Relaxed structures: F-43m SiC(110) on Fm-3m SrO(100)

6 cells of SiC(110) on 6 of SrO(100), with [1-1-1] along [011]; the film is strained by +2.5% and −3.4% in the plane and +0.1% along its normal. The learned potential PET-MAD placed the film on the substrate, for up to three pairs of terminations. DFT then relaxed up to 6 Å on each side of the interface, with the rest of the substrate held and the rest of the film rigid, and the same atoms of each slab alone.

The strained slab of F-43m SiC(110) alone (72 C and 72 Si atoms), relaxed in r2SCAN+rVV10:
144
Lattice="7.2816 0 0 0 10.9224 0 0 0 30.24" pbc="T T F"
C 4.982 0.28 6.658
C 0.127 2.1 6.658
C 2.554 3.921 6.659
C 4.981 5.741 6.659
C 0.127 7.561 6.659
C 2.554 9.382 6.659
Si 6.71 0.489 6.893
Si 1.855 2.31 6.893
Si 4.282 4.13 6.894
Si 6.71 5.951 6.893
Si 1.855 7.771 6.893
Si 4.282 9.591 6.893
Si 4.396 1.225 8.138
Si 6.823 3.045 8.138
Si 1.969 4.866 8.139
Si 4.396 6.686 8.138
Si 6.823 8.507 8.138
Si 1.969 10.327 8.138
C 2.563 1.198 8.181
C 4.99 3.018 8.182
C 0.136 4.839 8.181
C 2.563 6.66 8.182
C 4.99 8.48 8.181
C 0.136 10.3 8.181
C 4.977 0.323 9.729
Si 6.823 0.328 9.746
C 0.123 2.143 9.729
Si 1.969 2.149 9.746
C 2.55 3.964 9.73
Si 4.396 3.969 9.747
C 4.977 5.784 9.729
Si 6.823 5.79 9.746
C 0.123 7.604 9.729
Si 1.968 7.61 9.746
C 2.55 9.425 9.729
Si 4.396 9.431 9.747
C 2.556 1.223 11.272
Si 4.401 1.23 11.268
C 4.984 3.043 11.273
Si 6.829 3.05 11.267
C 0.129 4.864 11.272
Si 1.974 4.871 11.268
C 2.556 6.684 11.273
Si 4.401 6.691 11.267
C 4.983 8.504 11.273
Si 6.829 8.511 11.268
C 0.129 10.325 11.272
Si 1.974 10.332 11.268
C 4.981 0.315 12.811
Si 6.827 0.323 12.811
C 0.127 2.136 12.811
Si 1.973 2.143 12.811
C 2.554 3.956 12.811
Si 4.4 3.964 12.811
C 4.981 5.777 12.811
Si 6.827 5.784 12.811
C 0.127 7.597 12.811
Si 1.973 7.605 12.811
C 2.554 9.417 12.811
Si 4.4 9.425 12.811
C 2.554 1.226 14.35
Si 4.4 1.233 14.35
C 4.981 3.046 14.35
Si 6.827 3.054 14.35
C 0.127 4.866 14.35
Si 1.973 4.874 14.35
C 2.554 6.687 14.35
Si 4.4 6.694 14.35
C 4.981 8.507 14.35
Si 6.827 8.515 14.35
C 0.127 10.328 14.35
Si 1.973 10.335 14.35
C 4.981 0.315 15.89
Si 6.827 0.323 15.89
C 0.127 2.136 15.89
Si 1.973 2.143 15.89
C 2.554 3.956 15.89
Si 4.4 3.964 15.89
C 4.981 5.777 15.89
Si 6.827 5.784 15.89
C 0.127 7.597 15.89
Si 1.973 7.605 15.89
C 2.554 9.417 15.89
Si 4.4 9.425 15.89
C 2.554 1.226 17.429
Si 4.4 1.233 17.429
C 4.981 3.046 17.429
Si 6.827 3.054 17.429
C 0.127 4.866 17.429
Si 1.973 4.874 17.429
C 2.554 6.687 17.429
Si 4.4 6.694 17.429
C 4.981 8.507 17.429
Si 6.827 8.515 17.429
C 0.127 10.328 17.429
Si 1.973 10.335 17.429
C 4.982 0.313 18.964
Si 6.828 0.322 18.967
C 0.128 2.133 18.964
Si 1.974 2.142 18.967
C 2.555 3.953 18.964
Si 4.401 3.962 18.967
C 4.982 5.774 18.964
Si 6.828 5.783 18.967
C 0.128 7.594 18.964
Si 1.974 7.603 18.967
C 2.555 9.415 18.964
Si 4.401 9.424 18.967
C 2.55 1.228 20.508
Si 4.397 1.236 20.482
C 4.977 3.048 20.508
Si 6.824 3.057 20.482
C 0.123 4.869 20.508
Si 1.97 4.877 20.482
C 2.55 6.689 20.508
Si 4.397 6.698 20.482
C 4.977 8.51 20.508
Si 6.824 8.518 20.482
C 0.123 10.33 20.508
Si 1.97 10.338 20.482
C 4.991 0.293 22.05
C 0.136 2.113 22.05
C 2.563 3.934 22.05
C 4.991 5.754 22.05
C 0.136 7.575 22.05
C 2.563 9.395 22.05
Si 6.823 0.32 22.089
Si 1.969 2.141 22.089
Si 4.396 3.961 22.089
Si 6.823 5.782 22.089
Si 1.969 7.602 22.089
Si 4.396 9.422 22.089
Si 4.276 1.42 23.324
Si 6.704 3.241 23.324
Si 1.849 5.061 23.324
Si 4.276 6.881 23.324
Si 6.704 8.702 23.324
Si 1.849 10.522 23.324
C 2.563 1.191 23.566
C 4.99 3.011 23.566
C 0.136 4.832 23.566
C 2.563 6.652 23.566
C 4.99 8.473 23.566
C 0.136 10.293 23.566
